Relaxed structures from a DFT study of an O vacancy holding one H in amorphous In-Sn-Zn oxide (In:Sn:Zn = 3:1:2)

They can include metastable forms and reference structures, such as a clean host or a free molecule. Learned potentials proposed many of the starting structures, and made any amorphous part.

A periodic cell (HIn30O84Sn10Zn20, charge +1), relaxed in r2SCAN:
145
Lattice="12.2868 0 0 0 12.2868 0 0 0 12.2868" pbc="T T T"
O 3.52 3.767 0.111
O 0.43 6.102 0.134
O 8.719 0.831 0.213
In 6.83 7.946 0.177
O 10.477 8.33 0.294
O 3.793 9.462 0.373
In 2.218 11.256 0.522
O 4.288 12.249 0.46
O 1.797 1.208 0.688
O 6.923 3.464 0.71
O 10.267 4.881 0.765
Zn 3.684 1.788 0.901
O 7.928 6.34 0.912
O 7.021 9.916 0.955
Zn 11.04 10.219 1.181
Zn 5.229 10.729 1.224
Zn 9.823 6.789 1.295
Sn 3.563 7.71 1.481
O 1.522 8.105 1.488
Zn 4.356 4.572 1.589
O 11.055 2.085 1.691
O 5.544 7.502 1.704
O 9.427 11.125 1.747
Zn 0.782 2.231 1.972
Zn 1.03 6.062 2.185
O 4.621 2.594 2.382
O 3.106 5.896 2.438
In 9.277 0.965 2.468
Sn 10.673 3.976 2.51
O 7.117 1.064 2.612
O 0.487 4.187 2.614
O 1.854 11.089 2.557
Sn 6.727 3.092 2.712
O 11.7 9.55 2.837
In 7.907 10.004 2.84
O 8.772 3.227 2.888
O 5.772 4.934 2.89
O 8.702 8.089 2.935
In 7.12 6.584 2.997
O 10.249 5.957 3.245
O 5.772 10.637 3.175
O 3.344 8.514 3.326
Sn 1.381 9.196 3.252
O 1.69 1.885 3.792
In 10.738 7.961 3.776
O 0.575 7.3 3.934
In 6.199 0.161 4.238
Zn 4.842 9.286 4.234
In 3.846 2.402 4.315
In 4.17 6.081 4.267
O 10.129 0.845 4.379
O 5.76 7.489 4.448
O 11.023 3.67 4.518
O 8.166 11.12 4.548
In 1.809 12.166 4.467
O 4.008 0.344 4.705
O 6.09 2.671 4.697
O 7.625 5.451 4.842
In 0.861 3.643 4.851
O 3.023 4.193 4.952
O 1.827 10.089 4.995
In 9.637 5.055 5.234
In 10.274 11.26 5.18
O 11.052 9.26 5.377
Zn 10.317 2.164 5.819
Zn 0.968 6.991 5.815
O 12.274 11.862 5.809
O 3.066 7.014 5.928
O 8.2 8.509 5.868
O 5.165 5.239 6.141
O 5.061 9.79 6.117
Sn 6.83 3.898 6.217
In 6.849 7.031 6.214
O 8.812 3.385 6.331
O 6.269 12.201 6.277
In 7.308 10.311 6.377
O 0.025 2.538 6.508
O 1.102 5.163 6.485
O 10.174 6.322 6.721
In 0.658 9.983 6.73
In 4.041 11.601 6.742
O 2.279 0.62 6.831
Sn 3.248 5.218 6.963
In 10.024 8.435 7.009
O 9.592 10.631 7.07
O 0.236 8.031 7.301
In 4.028 8.438 7.449
Sn 0.284 0.729 7.504
O 7.346 5.492 7.596
O 2.647 10.04 7.567
O 6.069 2.866 7.731
Zn 6.466 0.925 7.908
O 10.557 1.035 7.859
O 6.143 7.983 8.039
O 2.77 3.683 8.061
In 0.547 3.953 8.185
Zn 3.158 1.817 8.327
O 7.316 10.773 8.411
O 4.604 0.394 8.475
O 3.84 6.54 8.496
In 9.259 5.649 8.595
O 0.268 11.194 8.585
O 9.091 7.838 8.747
In 9.225 11.829 8.71
O 10.8 4.179 8.824
O 8.137 1.355 9.007
O 0.924 1.939 8.991
Zn 9.853 2.473 9.07
Zn 0.679 7.385 9.059
In 5.901 6.035 9.171
O 4.468 9.683 9.393
Zn 2.047 10.431 9.387
Zn 7.008 2.971 9.451
Sn 6.467 9.461 9.608
O 0.86 5.538 9.694
H 4.795 4.685 9.976
O 7.485 4.758 10.058
O 11.657 8.534 10.071
O 1.838 8.587 10.224
O 3.242 1.899 10.388
O 9.796 10.806 10.477
Zn 11.776 11.08 10.511
In 4.607 0.067 10.584
Sn 9.812 8.223 10.583
O 9.792 6.157 10.703
O 5.809 7.626 10.663
O 2.355 11.769 10.736
O 5.882 1.921 10.758
Zn 4.512 3.32 10.773
In 3.77 8.258 10.761
O 6.345 11.105 10.919
Sn 1.324 1.526 10.957
O 9.748 3.153 11.025
O 8.001 8.951 10.996
O 11.816 0.665 11.124
In 11.37 4.738 11.083
O 0.7 3.406 11.484
In 2.058 5.069 11.489
In 0.427 8.212 11.938
Zn 10.489 1.679 12.036
In 8.388 4.624 11.963
O 3.383 6.642 12.012
In 8.27 11.102 11.974
Zn 7.176 1.779 12.095
O 0.272 10.35 12.235

A periodic cell (HIn30O84Sn10Zn20, charge +1), relaxed in HSE06:
145
Lattice="12.2868 0 0 0 12.2868 0 0 0 12.2868" pbc="T T T"
O 3.52 3.795 0.093
O 0.431 6.108 0.129
O 8.704 0.824 0.228
In 6.84 7.955 0.171
O 10.469 8.313 0.292
O 3.79 9.463 0.382
In 2.209 11.276 0.523
O 4.291 12.253 0.455
O 1.801 1.227 0.683
O 6.954 3.467 0.732
O 10.264 4.866 0.771
Zn 3.688 1.796 0.897
O 7.923 6.349 0.901
O 7.041 9.918 0.944
Zn 11.034 10.21 1.186
Zn 5.23 10.719 1.217
Zn 9.816 6.775 1.305
Sn 3.566 7.718 1.492
O 1.528 8.103 1.486
Zn 4.359 4.58 1.585
O 11.043 2.086 1.71
O 5.548 7.519 1.693
O 9.427 11.135 1.756
Zn 0.772 2.217 1.99
Zn 1.037 6.066 2.199
O 4.626 2.608 2.378
In 9.272 0.965 2.482
Sn 10.676 3.976 2.514
O 3.127 5.913 2.455
O 1.831 11.101 2.55
O 0.481 4.184 2.623
O 7.123 1.081 2.651
Sn 6.739 3.103 2.728
O 11.704 9.527 2.828
In 7.921 10.008 2.831
O 8.779 3.234 2.904
O 5.79 4.94 2.88
In 7.108 6.601 2.993
O 8.692 8.092 2.953
O 10.264 5.967 3.241
Sn 1.379 9.205 3.239
O 5.787 10.628 3.169
O 3.338 8.561 3.303
O 1.686 1.875 3.806
In 10.747 7.962 3.779
O 0.581 7.317 3.935
In 6.193 0.138 4.234
Zn 4.848 9.275 4.236
In 3.856 2.396 4.302
In 4.19 6.043 4.276
O 10.114 0.829 4.386
O 11.03 3.689 4.518
O 5.748 7.471 4.452
In 1.806 12.164 4.475
O 8.159 11.099 4.552
O 4.008 0.35 4.705
O 6.087 2.701 4.693
O 7.622 5.464 4.839
In 0.865 3.632 4.861
O 3.03 4.17 4.95
O 1.795 10.101 4.982
In 9.627 5.061 5.216
In 10.258 11.261 5.205
O 11.012 9.26 5.372
Zn 10.32 2.178 5.795
Zn 0.99 6.988 5.814
O 12.26 11.853 5.826
O 3.083 6.989 5.916
O 8.164 8.509 5.898
O 5.168 5.224 6.137
O 5.052 9.785 6.125
Sn 6.835 3.905 6.209
In 6.839 7.02 6.218
O 8.806 3.398 6.302
O 6.258 12.191 6.267
In 7.292 10.311 6.38
O 0.024 2.527 6.508
O 1.114 5.149 6.477
O 10.157 6.331 6.692
In 0.668 9.989 6.736
In 4.035 11.592 6.749
O 2.268 0.593 6.827
Sn 3.257 5.209 6.957
In 9.992 8.438 6.995
O 9.575 10.633 7.078
O 0.256 8.043 7.291
Sn 0.278 0.722 7.508
In 4.034 8.429 7.459
O 7.35 5.489 7.599
O 2.655 10.028 7.561
O 6.081 2.873 7.712
Zn 6.45 0.937 7.887
O 10.569 1.017 7.888
O 2.769 3.68 8.042
O 6.148 7.969 8.05
In 0.555 3.952 8.182
Zn 3.134 1.806 8.325
O 7.311 10.748 8.411
O 4.596 0.384 8.475
O 3.857 6.526 8.465
In 9.275 5.642 8.568
O 0.283 11.196 8.588
O 9.139 7.807 8.749
In 9.203 11.834 8.705
O 10.805 4.182 8.81
O 8.132 1.358 8.983
O 0.934 1.933 8.984
Zn 9.871 2.463 9.078
Zn 0.675 7.397 9.061
In 5.907 6.043 9.177
Zn 7.003 2.976 9.439
O 4.47 9.651 9.387
Zn 2.048 10.428 9.39
Sn 6.461 9.453 9.61
O 0.863 5.536 9.688
H 4.797 4.683 9.931
O 7.473 4.761 10.071
O 11.648 8.517 10.099
O 1.842 8.584 10.239
O 3.239 1.895 10.389
O 9.78 10.874 10.481
Zn 11.762 11.107 10.522
In 4.607 0.078 10.586
Sn 9.815 8.17 10.595
O 9.795 6.125 10.698
O 5.807 7.638 10.672
O 2.366 11.768 10.747
O 5.884 1.922 10.762
Zn 4.511 3.321 10.768
In 3.77 8.282 10.793
O 6.334 11.091 10.913
Sn 1.33 1.543 10.956
O 9.76 3.154 11.025
O 8.018 8.939 10.972
O 11.836 0.687 11.14
In 11.375 4.73 11.085
O 0.712 3.421 11.46
In 2.053 5.092 11.485
In 0.431 8.219 11.945
Zn 10.478 1.674 12.049
In 8.395 4.627 11.957
O 3.378 6.66 12.023
In 8.263 11.107 11.96
Zn 7.167 1.788 12.113
O 0.27 10.351 12.237

A periodic cell (In30O85Sn10Zn20), relaxed in r2SCAN:
145
Lattice="12.2868 0 0 0 12.2868 0 0 0 12.2868" pbc="T T T"
O 3.582 3.796 0.142
In 6.893 7.956 0.191
O 10.471 8.212 0.241
O 8.766 0.793 0.289
O 3.724 9.465 0.382
In 2.204 11.295 0.513
O 4.252 12.22 0.455
O 1.796 1.274 0.618
O 10.324 4.906 0.691
Zn 3.714 1.811 0.866
O 7.109 3.351 0.858
O 7.9 6.315 0.926
O 7.09 9.886 0.967
Zn 11.037 10.099 1.139
Zn 5.24 10.676 1.158
Zn 9.756 6.805 1.391
Sn 3.555 7.678 1.461
O 1.425 7.846 1.47
O 10.979 2.088 1.652
O 5.561 7.61 1.741
Zn 4.238 4.52 1.751
O 9.462 11.021 1.789
Zn 0.773 2.214 1.933
In 9.35 0.808 2.441
O 4.7 2.539 2.387
Sn 10.679 3.991 2.441
O 0.48 4.214 2.465
O 1.68 11.093 2.51
Zn 1.181 6.036 2.601
O 3.18 5.972 2.576
O 7.261 1.153 2.736
Sn 6.766 3.157 2.839
O 11.659 9.363 2.759
In 7.901 9.918 2.892
O 5.735 4.933 2.964
O 8.642 7.984 2.998
O 8.707 3.752 3.139
In 6.96 6.609 3.086
O 5.794 10.62 3.11
O 10.378 5.98 3.174
O 3.289 8.648 3.202
Sn 1.331 9.17 3.203
O 1.622 1.819 3.698
In 10.758 7.88 3.893
O 0.647 7.327 4.056
Zn 4.817 9.265 4.138
In 6.228 0.114 4.217
In 3.85 2.366 4.31
O 10.042 0.86 4.39
O 11.006 3.579 4.402
In 1.749 12.142 4.447
O 4.054 0.331 4.59
O 2.954 4.147 4.582
In 4.078 5.913 4.608
O 5.587 7.437 4.618
O 8.11 11.088 4.569
In 0.857 3.579 4.747
O 6.082 2.754 4.805
In 9.512 4.95 5.007
O 7.472 5.485 5.049
O 1.785 10.061 4.951
In 10.171 11.287 5.239
O 11.005 9.322 5.333
Zn 10.327 2.198 5.801
O 8.154 8.541 5.829
O 12.171 11.794 5.792
Zn 0.957 6.877 5.957
O 4.976 9.915 5.962
O 0.571 5.06 6.155
O 2.99 6.877 6.293
O 6.259 12.226 6.266
O 12.273 2.408 6.384
Sn 6.778 3.931 6.381
O 10.061 6.386 6.398
In 6.856 7.067 6.379
O 8.839 3.495 6.487
O 5.116 5.274 6.515
In 7.216 10.283 6.484
O 2.204 0.511 6.551
In 0.664 9.963 6.699
In 4.022 11.709 6.66
In 10.018 8.482 6.958
O 9.507 10.626 7.118
O 0.124 8.055 7.298
In 4.072 8.581 7.314
Sn 0.309 0.683 7.437
O 2.747 3.543 7.404
O 2.667 10.09 7.558
Sn 3.382 5.378 7.802
Zn 6.487 0.863 7.945
O 10.593 1.045 7.86
O 6.077 2.824 7.851
In 0.61 3.894 7.89
O 7.346 5.567 7.894
O 6.249 8.507 7.911
In 9.447 5.64 8.298
O 4.54 0.455 8.433
Zn 3.296 2.001 8.372
O 7.255 11.057 8.473
O 0.277 11.192 8.557
O 9.171 7.756 8.658
In 9.254 11.894 8.734
O 1.09 1.904 8.841
O 10.974 4.241 8.798
O 4.112 7.078 8.757
O 1.606 5.628 8.896
O 8.206 1.437 8.991
Zn 9.91 2.522 8.996
Zn 0.733 7.426 9.054
Zn 2.065 10.486 9.364
In 5.921 6.004 9.47
Zn 7.028 2.854 9.572
O 4.487 10.02 9.632
O 4.17 4.732 9.687
Sn 6.486 9.639 9.661
O 11.61 8.522 10.016
O 1.84 8.674 10.187
O 3.314 1.933 10.389
O 6.892 4.515 10.534
Sn 9.811 8.025 10.545
O 9.848 10.994 10.507
Zn 11.809 11.128 10.495
O 9.582 5.985 10.561
In 4.576 12.273 10.554
O 5.888 7.768 10.669
In 3.79 8.321 10.694
O 2.29 11.826 10.726
Sn 1.383 1.569 10.861
O 5.907 1.758 10.87
Zn 4.709 3.29 10.907
O 8.107 8.988 10.945
O 11.852 0.756 11.043
O 9.736 3.151 10.95
In 11.34 4.672 11.021
O 6.44 11.178 11.049
O 0.839 3.519 11.132
In 2.325 5.079 11.091
O 0.486 6.178 11.38
In 0.453 8.212 11.869
Zn 10.449 1.64 11.956
In 8.373 4.598 12.002
O 3.447 6.688 11.969
In 8.363 11.058 12.001
O 0.259 10.336 12.213
Zn 7.129 1.664 12.267

A periodic cell (In30O85Sn10Zn20), relaxed in HSE06:
145
Lattice="12.2868 0 0 0 12.2868 0 0 0 12.2868" pbc="T T T"
O 3.579 3.808 0.141
In 6.892 7.964 0.183
O 10.462 8.205 0.237
O 8.754 0.775 0.296
O 3.723 9.457 0.382
O 4.248 12.216 0.444
In 2.199 11.303 0.508
O 1.792 1.286 0.617
O 10.316 4.892 0.7
Zn 3.711 1.811 0.865
O 7.153 3.344 0.873
O 7.895 6.326 0.892
O 7.095 9.89 0.95
Zn 11.035 10.075 1.131
Zn 5.227 10.663 1.157
Zn 9.74 6.794 1.385
Sn 3.555 7.683 1.465
O 1.435 7.855 1.467
O 10.956 2.094 1.677
O 5.559 7.616 1.727
Zn 4.247 4.53 1.751
O 9.461 11.015 1.781
Zn 0.757 2.204 1.946
In 9.346 0.787 2.443
O 4.714 2.545 2.378
Sn 10.675 3.999 2.452
O 0.468 4.214 2.479
O 1.686 11.096 2.502
Zn 1.192 6.038 2.6
O 3.195 5.985 2.591
O 7.278 1.17 2.782
Sn 6.785 3.168 2.845
O 11.674 9.357 2.752
O 5.765 4.934 2.938
In 7.906 9.918 2.873
O 8.612 7.982 2.999
In 6.937 6.628 3.088
O 5.803 10.611 3.107
O 8.712 3.783 3.152
O 10.378 5.995 3.174
O 3.287 8.672 3.187
Sn 1.337 9.178 3.191
O 1.612 1.813 3.71
In 10.778 7.882 3.874
O 0.657 7.339 4.05
Zn 4.814 9.26 4.145
In 6.231 0.09 4.211
In 3.874 2.369 4.291
O 10.041 0.836 4.384
O 11.006 3.603 4.407
In 1.745 12.145 4.449
O 4.065 0.347 4.598
O 2.961 4.13 4.579
In 4.068 5.899 4.635
O 5.565 7.42 4.621
O 8.11 11.065 4.558
O 6.075 2.795 4.797
In 0.857 3.567 4.756
O 1.758 10.075 4.936
In 9.495 4.964 5.003
O 7.461 5.499 5.06
In 10.163 11.278 5.248
O 10.959 9.309 5.315
Zn 10.323 2.21 5.765
O 12.156 11.783 5.811
O 8.119 8.535 5.855
Zn 0.959 6.872 5.952
O 4.967 9.912 5.973
O 0.597 5.047 6.157
O 2.999 6.868 6.31
O 6.263 12.214 6.252
O 12.264 2.402 6.393
O 8.822 3.498 6.45
Sn 6.779 3.945 6.371
O 10.057 6.38 6.398
In 6.832 7.061 6.388
O 2.192 0.482 6.544
O 5.115 5.275 6.532
In 7.209 10.282 6.48
In 0.68 9.978 6.704
In 4.02 11.707 6.659
In 9.989 8.478 6.936
O 9.499 10.625 7.113
O 0.14 8.078 7.275
In 4.073 8.579 7.33
Sn 0.302 0.678 7.441
O 2.743 3.561 7.433
O 2.678 10.084 7.555
O 6.094 2.833 7.831
Sn 3.38 5.385 7.822
Zn 6.483 0.875 7.919
O 10.608 1.024 7.898
In 0.611 3.896 7.892
O 7.353 5.577 7.903
O 6.232 8.495 7.921
In 9.455 5.647 8.295
O 4.536 0.451 8.426
Zn 3.274 1.992 8.379
O 7.257 11.028 8.464
O 0.297 11.195 8.561
O 9.215 7.747 8.658
In 9.239 11.889 8.725
O 1.096 1.892 8.837
O 10.974 4.248 8.794
O 4.116 7.077 8.761
O 1.605 5.636 8.904
O 8.205 1.431 8.976
Zn 9.931 2.506 9.013
Zn 0.741 7.446 9.03
Zn 2.074 10.484 9.37
In 5.927 6.002 9.475
Zn 7.024 2.853 9.559
O 4.489 10.009 9.647
O 4.177 4.748 9.691
Sn 6.48 9.633 9.656
O 11.614 8.479 10.035
O 1.851 8.666 10.191
O 3.311 1.924 10.394
O 6.906 4.518 10.529
Sn 9.814 8.007 10.55
O 9.841 11.022 10.503
Zn 11.805 11.157 10.506
O 9.595 5.98 10.561
In 4.58 12.278 10.552
O 5.891 7.766 10.669
In 3.794 8.316 10.703
O 2.289 11.832 10.735
Sn 1.385 1.576 10.862
O 5.903 1.766 10.867
Zn 4.695 3.294 10.902
O 8.113 8.98 10.923
O 9.75 3.155 10.955
In 11.345 4.674 11.027
O 6.445 11.175 11.027
O 11.863 0.774 11.066
O 0.844 3.524 11.104
In 2.319 5.087 11.103
O 0.491 6.158 11.435
In 0.464 8.202 11.862
Zn 10.44 1.644 11.976
In 8.376 4.604 11.997
O 3.44 6.696 11.979
In 8.354 11.057 11.98
O 0.264 10.324 12.205
Zn 7.132 1.675 12.262

A periodic cell (In30O85Sn10Zn20), relaxed in r2SCAN:
145
Lattice="12.2868 0 0 0 12.2868 0 0 0 12.2868" pbc="T T T"
O 3.608 3.795 0.054
O 0.446 6.097 0.098
O 8.72 0.83 0.196
In 6.851 7.946 0.247
O 10.458 8.318 0.317
O 3.79 9.467 0.411
O 4.298 12.248 0.446
In 2.225 11.248 0.522
O 1.828 1.217 0.651
O 6.919 3.41 0.72
Zn 3.715 1.812 0.837
O 10.289 4.91 0.753
O 7.914 6.31 0.958
O 7.017 9.929 0.97
Zn 11.042 10.204 1.222
Zn 5.205 10.709 1.244
Zn 9.792 6.804 1.357
Sn 3.569 7.72 1.512
O 1.504 8.087 1.511
Zn 4.33 4.569 1.627
O 11.059 2.058 1.657
O 9.414 11.107 1.746
O 5.559 7.542 1.772
Zn 0.792 2.222 1.925
Zn 1.064 6.052 2.196
In 9.266 0.961 2.433
O 4.628 2.563 2.358
Sn 10.686 3.953 2.462
O 0.485 4.177 2.549
O 3.125 5.915 2.468
O 7.109 1.025 2.611
O 1.809 11.081 2.556
Sn 6.715 3.059 2.712
O 8.77 3.198 2.814
O 5.775 4.89 2.919
O 11.67 9.537 2.89
In 7.902 9.973 2.855
O 8.684 8.051 2.991
In 7.063 6.557 3.064
O 10.28 5.938 3.249
O 5.766 10.591 3.202
Sn 1.373 9.187 3.273
O 3.323 8.529 3.352
O 1.64 1.826 3.747
In 10.784 7.905 3.838
O 0.62 7.31 3.98
In 6.185 0.138 4.235
O 10.124 0.785 4.326
In 3.818 2.365 4.281
Zn 4.853 9.211 4.251
O 10.99 3.582 4.423
In 4.064 5.923 4.438
O 5.658 7.372 4.528
In 1.756 12.153 4.477
O 8.148 11.091 4.559
O 4.001 0.323 4.687
O 6.114 2.648 4.704
O 2.974 4.134 4.745
In 0.855 3.61 4.793
O 7.658 5.412 4.896
O 1.82 10.091 5.016
In 9.723 5.026 5.231
In 10.259 11.223 5.161
O 11.026 9.235 5.42
Zn 10.343 2.126 5.721
O 12.231 11.81 5.839
Zn 1.026 6.872 5.886
O 8.087 8.484 5.913
O 5.033 9.792 6.128
Sn 6.908 3.845 6.233
O 0.517 5.088 6.221
O 3.101 6.804 6.168
O 8.884 3.345 6.312
O 5.232 5.196 6.334
In 6.806 6.946 6.278
O 6.251 12.191 6.283
O 12.234 2.417 6.434
In 7.253 10.307 6.379
O 10.163 6.413 6.64
In 4.016 11.646 6.724
O 2.242 0.636 6.794
In 0.646 9.951 6.751
In 9.922 8.484 7.012
O 9.526 10.644 7.054
O 0.356 8.007 7.331
Sn 0.249 0.704 7.52
In 3.951 8.525 7.456
Sn 3.63 5.343 7.649
O 2.636 10.151 7.589
O 6.155 2.797 7.719
O 2.618 3.686 7.676
O 7.518 5.445 7.675
Zn 6.466 0.872 7.94
O 10.552 0.975 7.973
In 0.494 3.984 8.003
O 5.98 7.832 8.077
Zn 3.074 1.869 8.279
O 7.3 10.7 8.429
O 4.575 0.421 8.463
In 9.445 5.69 8.519
O 0.249 11.179 8.612
In 9.214 11.787 8.745
O 10.817 4.145 8.803
O 3.199 7.036 8.764
O 9.049 7.846 8.761
O 0.92 1.978 8.948
O 8.123 1.293 9.067
Zn 9.873 2.432 9.112
Zn 0.936 7.389 9.072
In 6.272 6.088 9.343
O 4.62 4.847 9.381
Zn 2.04 10.481 9.418
Zn 7.017 2.924 9.456
O 4.461 9.731 9.457
O 0.904 5.466 9.658
Sn 6.429 9.502 9.709
O 11.673 8.391 10.066
O 3.217 1.979 10.304
O 7.4 4.622 10.259
O 1.804 8.754 10.38
O 9.817 10.749 10.493
Zn 11.785 11.091 10.533
In 4.582 0.092 10.569
Sn 9.823 8.207 10.593
Zn 4.534 3.386 10.653
O 9.767 6.125 10.661
O 5.826 7.665 10.73
In 3.725 8.147 10.675
O 2.351 11.838 10.744
O 5.839 1.916 10.759
Sn 1.327 1.556 10.925
O 6.381 11.167 10.941
O 9.793 3.154 11.026
O 8.011 8.939 11.034
O 11.824 0.679 11.091
In 11.406 4.751 11.054
O 0.7 3.399 11.546
In 2.081 5.052 11.485
Zn 10.507 1.672 12.028
In 0.412 8.214 11.961
In 8.297 11.089 12.003
Zn 7.142 1.74 12.081
In 8.422 4.564 12.051
O 3.393 6.638 12.053
O 0.242 10.369 12.263

A periodic cell (HIn30O84Sn10Zn20, charge -1), relaxed in r2SCAN:
145
Lattice="12.2868 0 0 0 12.2868 0 0 0 12.2868" pbc="T T T"
O 8.736 0.82 0.146
O 0.493 6.077 0.07
In 6.815 7.923 0.185
O 3.431 3.637 0.348
O 10.45 8.308 0.296
O 3.791 9.464 0.422
In 2.204 11.211 0.506
O 4.282 12.216 0.456
O 1.774 1.148 0.656
O 6.952 3.414 0.722
O 10.275 4.917 0.703
O 7.914 6.329 0.94
Zn 3.666 1.713 0.993
O 7.029 9.895 0.961
Zn 11.029 10.194 1.218
Zn 5.219 10.693 1.238
Zn 9.788 6.814 1.365
Sn 3.577 7.717 1.528
O 1.499 8.075 1.524
O 11.055 2.074 1.595
O 9.409 11.107 1.73
Zn 4.276 4.512 1.757
O 5.569 7.541 1.758
Zn 0.804 2.252 1.885
Zn 1.085 6.032 2.116
In 9.299 0.962 2.394
Sn 10.692 3.962 2.41
O 4.696 2.46 2.451
O 0.494 4.178 2.509
O 3.126 5.94 2.523
O 1.807 11.071 2.546
O 7.157 1.012 2.569
Sn 6.748 3.047 2.706
O 8.797 3.201 2.817
O 5.793 4.872 2.922
O 11.676 9.522 2.872
In 7.913 9.963 2.853
In 7.074 6.561 3.037
O 8.725 8.051 2.992
O 10.353 5.95 3.197
O 5.786 10.609 3.19
O 3.339 8.563 3.349
Sn 1.378 9.185 3.283
O 1.66 1.835 3.719
In 10.812 7.907 3.866
O 0.645 7.347 4.034
In 6.218 0.16 4.214
O 10.155 0.808 4.294
Zn 4.863 9.245 4.258
In 3.856 2.367 4.358
O 11.02 3.582 4.376
In 1.766 12.168 4.445
In 4.101 5.94 4.453
O 5.703 7.426 4.501
O 8.158 11.108 4.546
O 4.012 0.32 4.695
O 6.204 2.602 4.708
O 2.98 4.134 4.725
In 0.876 3.625 4.758
O 7.753 5.455 4.838
O 1.836 10.121 5.011
In 9.792 5.044 5.19
In 10.267 11.265 5.158
O 11.06 9.297 5.409
Zn 10.386 2.144 5.697
O 12.255 11.856 5.83
Zn 1.098 6.883 5.922
O 8.121 8.536 5.889
O 5.34 5.159 6.088
O 5.023 9.841 6.125
Sn 6.965 3.869 6.188
O 0.521 5.106 6.183
O 3.194 6.813 6.217
In 6.859 6.976 6.236
O 8.935 3.375 6.302
O 6.273 12.23 6.268
O 12.268 2.453 6.421
In 7.248 10.333 6.384
O 10.194 6.486 6.554
In 0.658 9.984 6.738
In 4.018 11.686 6.732
O 2.271 0.701 6.808
In 9.954 8.55 6.992
O 9.535 10.696 7.047
O 0.383 8.042 7.329
Sn 0.273 0.748 7.515
In 3.964 8.562 7.491
O 7.55 5.479 7.648
O 2.639 10.19 7.588
O 6.142 2.891 7.713
Sn 3.876 5.402 7.695
O 2.728 3.806 7.763
Zn 6.46 0.944 7.898
O 10.557 1.01 7.938
In 0.561 4.046 7.99
O 6.054 7.993 8.032
Zn 3.1 1.942 8.311
In 9.486 5.752 8.436
O 7.309 10.762 8.428
O 4.597 0.468 8.463
O 0.243 11.211 8.599
O 10.822 4.183 8.724
O 9.102 7.881 8.72
In 9.21 11.837 8.74
O 3.115 7.121 8.832
O 0.953 2.026 8.938
O 8.109 1.36 9.024
Zn 9.843 2.504 9.011
Zn 0.993 7.411 9.07
In 6.066 6.036 9.205
Zn 2.026 10.491 9.409
Zn 6.95 2.933 9.491
O 4.452 9.782 9.482
O 0.823 5.483 9.65
Sn 6.431 9.495 9.653
O 11.676 8.324 10.069
O 3.22 1.932 10.343
O 7.09 4.646 10.341
H 3.792 4.688 10.312
O 1.789 8.825 10.445
O 9.812 10.755 10.467
Zn 11.777 11.107 10.529
In 4.571 0.072 10.569
O 9.689 6.105 10.617
Sn 9.816 8.195 10.578
O 5.801 7.651 10.665
In 3.707 8.187 10.711
O 2.328 11.83 10.744
O 5.803 1.93 10.814
Sn 1.32 1.549 10.929
O 9.741 3.2 10.949
O 6.38 11.158 10.934
O 11.797 0.705 11.037
Zn 4.452 3.326 10.96
In 11.415 4.778 11.014
O 8.001 8.929 10.996
In 2.146 5.009 11.419
O 0.689 3.395 11.524
Zn 10.48 1.721 11.954
In 8.386 4.618 11.972
In 0.406 8.2 11.965
In 8.287 11.072 11.983
Zn 7.149 1.738 12.1
O 3.399 6.647 12.088
O 0.21 10.37 12.256
